Relaxed surfaces of Ca6In2O (Fm-3m)

Miller indices refer to the conventional cell with roughly a = 10.0 Å. A slab's termination, or an adsorbate's site, needn't be the most stable one. Unless it was free, the lattice is the bulk crystal's, which may come from another functional.

A (100) slab (12 Ca, 4 In and 2 O atoms, net moment 0.1 μB), relaxed in RPBE with the first 9 atoms held:
18
Lattice="7.182 0 0 0 7.182 0 0 0 22.7189" pbc="T T F"
Ca 1.853 1.853 10.13
Ca 5.329 1.853 10.13
O 3.591 3.591 10.13
Ca 1.853 5.329 10.13
Ca 5.329 5.329 10.13
Ca 3.591 3.591 12.588
In 3.591 0 12.67
In 0 3.591 12.67
Ca 0 0 12.751
Ca 0 0 7.347
Ca 3.591 3.591 7.576
In 3.591 0 7.896
In 0 3.591 7.896
O 0 0 15.055
Ca 1.716 1.716 15.109
Ca 5.466 1.716 15.109
Ca 1.716 5.466 15.109
Ca 5.466 5.466 15.109

A (100) slab (12 Ca, 4 In and 2 O atoms), relaxed in RPBE with the first 9 atoms held:
18
Lattice="7.182 0 0 0 7.182 0 0 0 22.7189" pbc="T T F"
Ca 0 0 6.097
Ca 3.591 3.591 6.327
In 3.591 0 6.646
In 0 3.591 6.646
Ca 1.853 1.853 8.88
Ca 5.329 1.853 8.88
O 3.591 3.591 8.88
Ca 1.853 5.329 8.88
Ca 5.329 5.329 8.88
Ca 3.591 3.591 11.309
Ca 0 0 11.375
In 3.591 0 11.45
In 0 3.591 11.45
O 0 0 13.725
Ca 1.706 1.706 13.797
Ca 5.476 1.706 13.797
Ca 1.706 5.476 13.797
Ca 5.476 5.476 13.797

A (100) slab (12 Ca, 4 In and 2 O atoms, net moment 0.3 μB), relaxed in RPBE with the first 9 atoms held:
18
Lattice="7.182 0 0 0 7.182 0 0 0 22.7189" pbc="T T F"
O 0 0 6.414
Ca 1.716 1.716 6.36
Ca 5.466 1.716 6.36
Ca 1.716 5.466 6.36
Ca 5.466 5.466 6.36
Ca 0 0 8.718
In 3.591 0 8.799
In 0 3.591 8.799
Ca 3.591 3.591 8.88
Ca 1.863 1.863 11.301
Ca 5.319 1.863 11.301
O 3.591 3.591 11.281
Ca 1.863 5.319 11.301
Ca 5.319 5.319 11.301
In 3.591 0 13.529
In 0 3.591 13.529
Ca 3.591 3.591 13.88
Ca 0 0 14.081

A (100) slab with N added as an adsorbate (12 Ca, 4 In, 1 N and 2 O atoms), relaxed in RPBE with the first 9 atoms held:
19
Lattice="7.182 0 0 0 7.182 0 0 0 22.7189" pbc="T T F"
Ca 0 0 6.097
Ca 3.591 3.591 6.327
In 3.591 0 6.646
In 0 3.591 6.646
Ca 1.853 1.853 8.88
Ca 5.329 1.853 8.88
O 3.591 3.591 8.88
Ca 1.853 5.329 8.88
Ca 5.329 5.329 8.88
In 0 3.609 11.367
Ca 3.591 3.58 11.424
In 3.591 7.179 11.369
Ca 0 0.014 11.544
O 0 0.131 13.746
Ca 1.836 1.844 13.845
Ca 5.346 1.844 13.845
N 3.591 3.612 13.768
Ca 1.881 5.306 13.841
Ca 5.301 5.306 13.841

A (100) slab with N added as an adsorbate (12 Ca, 4 In, 1 N and 2 O atoms), relaxed in RPBE with the first 9 atoms held:
19
Lattice="7.182 0 0 0 7.182 0 0 0 22.7189" pbc="T T F"
Ca 0 0 6.097
Ca 3.591 3.591 6.327
In 3.591 0 6.646
In 0 3.591 6.646
Ca 1.853 1.853 8.88
Ca 5.329 1.853 8.88
O 3.591 3.591 8.88
Ca 1.853 5.329 8.88
Ca 5.329 5.329 8.88
Ca 3.591 3.588 11.296
In 3.59 7.18 11.38
In -0.001 3.588 11.457
Ca 7.18 7.18 11.471
O 7.18 7.174 13.769
Ca 1.848 1.588 13.942
Ca 5.329 1.587 13.944
Ca 1.848 5.58 13.938
Ca 5.33 5.581 13.941
N 3.588 7.174 13.968

A (311) slab (24 Ca, 8 In and 4 O atoms, net moment 4.3 μB), relaxed in r2SCAN with the first 18 atoms held:
36
Lattice="7.0332 0 0 -3.5166 11.6633 0 0 0 25.6863" pbc="T T F"
Ca 0 9.583 10.509
Ca 1.825 3.771 10.622
Ca 5.209 3.771 10.622
In 3.517 9.543 10.594
O 3.517 5.301 11.344
In 3.517 1.06 12.093
Ca -1.825 6.832 12.065
Ca 1.825 6.832 12.065
Ca 0 1.02 12.178
Ca 3.517 4.281 13.508
In 0 4.241 13.593
Ca -1.825 10.133 13.621
Ca 1.825 10.133 13.621
O 0 0 14.343
Ca 1.692 1.53 15.064
Ca 5.341 1.53 15.064
In 3.517 7.422 15.092
Ca 0 7.382 15.177
Ca 0 3.879 7.425
Ca -1.665 8.949 7.77
Ca 1.665 8.949 7.77
In 3.517 3.105 7.869
O 0 10.445 8.42
Ca 1.871 0.459 8.947
Ca 5.162 0.459 8.947
Ca 3.517 6.194 9.035
In 0 6.481 9.259
In 0 10.483 16.427
Ca 1.646 4.843 16.739
Ca 5.388 4.843 16.739
Ca 3.517 10.771 16.652
O 0 6.52 17.266
In 0 2.197 17.817
Ca -1.665 8.016 17.917
Ca 1.665 8.016 17.917
Ca 3.517 1.423 18.262

A (110) slab (18 Ca, 6 In and 3 O atoms, net moment 1.2 μB), relaxed in r2SCAN with the first 13 atoms held:
27
Lattice="7.0332 0 0 0 9.9465 0 0 0 25.5698" pbc="T T F"
Ca 1.825 4.973 11.027
Ca 5.209 4.973 11.027
Ca 1.692 0 11.159
Ca 5.341 0 11.159
O 0 0 12.851
Ca 0 2.393 12.851
In 3.517 2.487 12.851
In 3.517 7.46 12.851
Ca 0 7.554 12.851
Ca 1.692 0 14.543
Ca 5.341 0 14.543
Ca 1.825 4.973 14.676
Ca 5.209 4.973 14.676
Ca 1.749 4.973 7.722
Ca 5.285 4.973 7.722
Ca 0.004 0 7.764
Ca 3.517 2.451 9.32
O 3.517 4.973 9.265
Ca 3.517 7.495 9.32
In 0 2.637 9.401
In 0 7.31 9.401
O 3.517 4.973 16.094
In 0.002 2.436 16.154
In 0.002 7.51 16.154
Ca 3.515 2.909 16.795
Ca 3.515 7.037 16.795
Ca 7.031 4.973 18.056

A (100) slab (18 Ca, 6 In and 3 O atoms, net moment 3.5 μB), relaxed in r2SCAN with the first 9 atoms held:
27
Lattice="7.0332 0 0 0 7.0332 0 0 0 27.547" pbc="T T F"
Ca 3.517 3.517 12.483
In 3.517 0 12.577
In 0 3.517 12.577
Ca 0 0 12.671
O 0 0 15.064
Ca 1.692 1.692 15.064
Ca 5.341 1.692 15.064
Ca 1.692 5.341 15.064
Ca 5.341 5.341 15.064
Ca 0 0 7.314
Ca 3.517 3.517 7.581
In 3.517 0 7.933
In 0 3.517 7.933
Ca 1.83 1.83 10.115
Ca 5.203 1.83 10.115
O 3.517 3.517 10.106
Ca 1.83 5.203 10.115
Ca 5.203 5.203 10.115
Ca 0 0 17.44
Ca 3.517 3.517 17.472
In 3.517 0 17.551
In 0 3.517 17.551
Ca 1.845 1.845 19.843
Ca 5.188 1.845 19.843
O 3.517 3.517 19.783
Ca 1.845 5.188 19.843
Ca 5.188 5.188 19.843

A (111) slab (12 Ca, 4 In and 2 O atoms, net moment 1.5 μB), relaxed in r2SCAN:
18
Lattice="7.0332 0 0 -3.5166 6.0909 0 0 0 23.6339" pbc="T T F"
Ca 0 2.014 7.585
Ca -1.773 5.084 7.585
Ca 1.773 5.084 7.585
In 3.517 2.03 7.653
O 0 0 8.891
Ca 1.69 0.976 10.343
Ca 5.344 0.976 10.343
Ca 3.517 4.14 10.343
In 0 4.061 10.375
In 0 0 13.259
Ca -1.69 3.085 13.291
Ca 1.69 3.085 13.291
Ca 0 6.012 13.291
O 0 4.061 14.743
Ca 0 2.047 16.049
In 3.517 2.03 15.981
Ca -1.744 5.067 16.049
Ca 1.744 5.067 16.049

A (331) slab (30 Ca, 10 In and 5 O atoms, net moment 3.3 μB), relaxed in r2SCAN with the first 14 atoms held:
45
Lattice="7.0332 0 0 3.5166 15.3285 0 0 0 26.4294" pbc="T T F"
In 3.517 2.42 12.138
Ca 5.341 10.069 12.074
Ca 8.725 10.069 12.074
Ca 7.033 2.329 12.16
O 0 0 12.709
Ca 1.825 5.259 13.344
Ca 5.209 5.259 13.344
In 7.033 12.908 13.279
Ca 3.517 13 13.258
Ca 1.692 0.388 14.356
Ca 5.341 0.388 14.356
Ca 3.517 7.976 14.442
In 7.033 8.068 14.42
O 3.517 5.647 14.991
Ca 3.526 5.933 7.255
In 7.046 6.571 7.808
Ca 3.51 14.05 7.784
Ca 3.523 1.829 8.261
O 3.525 4.045 8.343
Ca 5.283 9.161 8.805
Ca 8.795 9.165 8.808
In 7.04 1.636 8.936
Ca 1.814 4.384 9.721
Ca 5.239 4.386 9.717
Ca 7.03 12.062 9.871
In 3.517 11.873 9.962
O 7.033 9.689 10.386
In 3.529 7.257 11.035
Ca 5.224 14.981 11.008
Ca 8.846 14.981 11.006
Ca 7.04 7.35 11.07
Ca 3.525 3.289 15.327
Ca 8.576 10.89 15.419
In 7.018 3.303 15.573
Ca 5.204 11.051 15.925
Ca 1.778 5.981 16.678
Ca 5.203 6.028 16.669
In 3.506 14.015 16.723
Ca 7.016 13.603 16.816
O 7.301 11.329 17.234
In 3.363 8.745 17.613
Ca 5.341 1.395 17.78
Ca 1.657 1.455 17.764
Ca 7.01 9.163 17.929
Ca 9.358 11.68 18.518

A (211) slab (36 Ca, 12 In and 6 O atoms, net moment 7.5 μB), relaxed in r2SCAN with the first 22 atoms held:
54
Lattice="7.0332 0 0 0 17.2278 0 0 0 27.1252" pbc="T T F"
Ca 1.825 12.867 11.494
Ca 5.209 12.867 11.494
Ca 1.692 4.361 11.571
Ca 5.341 4.361 11.571
In 0 1.436 12.547
O 0 5.743 12.547
In 0 10.05 12.547
Ca 3.517 10.104 12.471
Ca 3.517 1.381 12.624
Ca 1.692 7.124 13.524
Ca 5.341 7.124 13.524
Ca 1.825 15.846 13.601
Ca 5.209 15.846 13.601
Ca 0 4.361 14.501
O 3.517 0 14.578
In 3.517 4.307 14.578
In 3.517 12.921 14.578
Ca 0 12.867 14.654
Ca 1.825 1.381 15.555
Ca 5.209 1.381 15.555
Ca 1.692 10.104 15.631
Ca 5.341 10.104 15.631
Ca 1.646 15.664 7.727
Ca 5.387 15.664 7.727
Ca 3.517 5.042 8.428
Ca 3.517 12.814 8.523
In 0 12.875 8.641
O 0 17.038 8.617
In 0 4.202 8.736
Ca 1.643 1.396 9.369
Ca 5.39 1.396 9.369
Ca 1.766 10.034 9.612
Ca 5.267 10.034 9.612
Ca 0 7.029 10.455
O 3.517 11.447 10.479
In 3.517 15.815 10.476
Ca 0 15.911 10.603
In 3.517 7.303 10.681
In 0 15.667 16.444
Ca 3.517 7.06 16.522
In 0 7.155 16.649
O 0 11.523 16.646
Ca 3.517 15.941 16.67
Ca 1.751 12.936 17.513
Ca 5.282 12.936 17.513
Ca 1.874 4.347 17.756
Ca 5.159 4.347 17.756
In 3.517 1.541 18.389
O 3.517 5.933 18.508
In 3.517 10.095 18.484
Ca 0 10.156 18.602
Ca 0 0.7 18.697
Ca 1.87 7.306 19.398
Ca 5.163 7.306 19.398

A (531) slab (42 Ca, 14 In and 7 O atoms, net moment 4.4 μB), relaxed in r2SCAN with the first 21 atoms held:
63
Lattice="12.1819 0 0 -2.0303 12.0115 0 0 0 26.0434" pbc="T T F"
Ca 0.977 11.529 10.999
O 6.091 9.266 11.34
Ca -0.977 7.003 11.681
Ca 5.114 7.12 11.745
Ca 0.077 1.004 11.808
In 6.091 1.03 11.761
Ca 3.007 2.49 12.617
In 2.03 8.58 12.601
Ca 8.045 8.606 12.554
Ca 9.098 2.606 12.681
O 2.03 0.343 13.022
In 0 4.118 13.442
Ca 5.114 10.092 13.363
Ca -0.977 10.208 13.426
Ca 6.168 4.092 13.49
Ca 1.954 11.694 14.235
Ca 9.098 5.578 14.299
In 8.121 11.668 14.283
Ca 3.007 5.695 14.362
O 8.121 3.432 14.703
Ca 1.053 1.169 15.044
Ca 2.189 4.688 7.35
Ca 6.456 5.209 7.374
Ca -0.102 11.186 7.698
Ca 5.13 1.29 8.002
In 5.954 11.667 8.114
O 6.095 3.256 8.237
Ca 11.051 0.658 8.262
Ca 10.219 6.839 8.503
In 4.072 6.875 8.667
In 1.89 2.138 9.187
Ca 7.99 2.679 9.22
Ca 1.107 8.132 9.225
Ca 7.019 8.587 9.196
O -0.093 6.215 9.779
Ca 4.936 3.896 10.011
Ca 11.362 4.033 10.048
In 10.165 9.897 10.043
Ca 4.074 9.955 10.08
Ca 1.893 5.532 10.931
In 8.165 5.56 10.897
Ca 7.037 11.439 11.064
Ca 7.175 1.259 14.979
In 6.047 7.137 15.147
Ca 0.137 7.166 15.112
Ca 10.138 2.742 15.964
In 4.047 2.801 16
Ca 2.85 8.664 15.996
Ca 9.276 8.802 16.032
O 2.123 6.482 16.265
Ca 7.193 4.111 16.847
Ca 0.923 4.566 16.818
Ca 6.222 10.019 16.823
In 0.141 10.56 16.856
In 10.14 5.823 17.377
Ca 3.993 5.859 17.54
Ca 5.192 0.028 17.782
O 8.117 9.442 17.806
In 8.258 1.031 17.929
Ca 9.082 11.408 18.042
Ca 2.132 1.512 18.345
Ca 7.756 7.489 18.669
Ca -0.159 8.01 18.694

A (511) slab (36 Ca, 12 In and 6 O atoms, net moment 5.7 μB), relaxed in r2SCAN:
54
Lattice="7.0332 0 0 -3.5166 18.2728 0 0 0 25.5481" pbc="T T F"
Ca 0 0.94 7.661
Ca -1.856 9.685 7.872
Ca 1.856 9.685 7.872
In 3.517 0.733 7.998
O 3.517 11.337 8.224
Ca 3.517 4.236 8.342
Ca -1.861 12.982 8.461
Ca 1.861 12.982 8.461
In 0 3.89 8.977
Ca 0 7.05 9.332
Ca -1.806 16.627 9.409
Ca 1.806 16.627 9.409
In 3.517 7.4 9.575
O 3.517 18.23 9.901
In 0 10.8 10.388
Ca 1.705 1.608 10.536
Ca 5.328 1.608 10.536
Ca 3.517 10.959 10.512
In 3.517 14.216 11.172
Ca 0 14.068 11.341
Ca 1.726 5.136 11.531
Ca 5.307 5.136 11.531
O 0 6.744 11.866
Ca 1.649 8.402 12.138
Ca 5.384 8.402 12.138
Ca 3.517 17.533 12.132
In 0 17.569 12.215
In 0 2.734 13.333
Ca 3.517 2.771 13.416
Ca -1.649 11.901 13.41
Ca 1.649 11.901 13.41
O 0 13.559 13.682
Ca -1.726 15.167 14.018
Ca 1.726 15.167 14.018
Ca 0 6.235 14.207
In 3.517 6.087 14.376
Ca 1.811 0.422 15.013
Ca 5.222 0.422 15.013
Ca 3.517 9.344 15.036
In 0 9.504 15.16
O 3.517 2.073 15.647
In 3.517 12.903 15.973
Ca 1.806 3.676 16.139
Ca 5.227 3.676 16.139
Ca 0 13.254 16.216
In 0 16.414 16.571
Ca 1.861 7.321 17.087
Ca 5.173 7.321 17.087
Ca 3.517 16.067 17.206
O 3.517 8.966 17.324
In 0 1.297 17.55
Ca -1.856 10.618 17.676
Ca 1.856 10.618 17.676
Ca 3.517 1.09 17.887
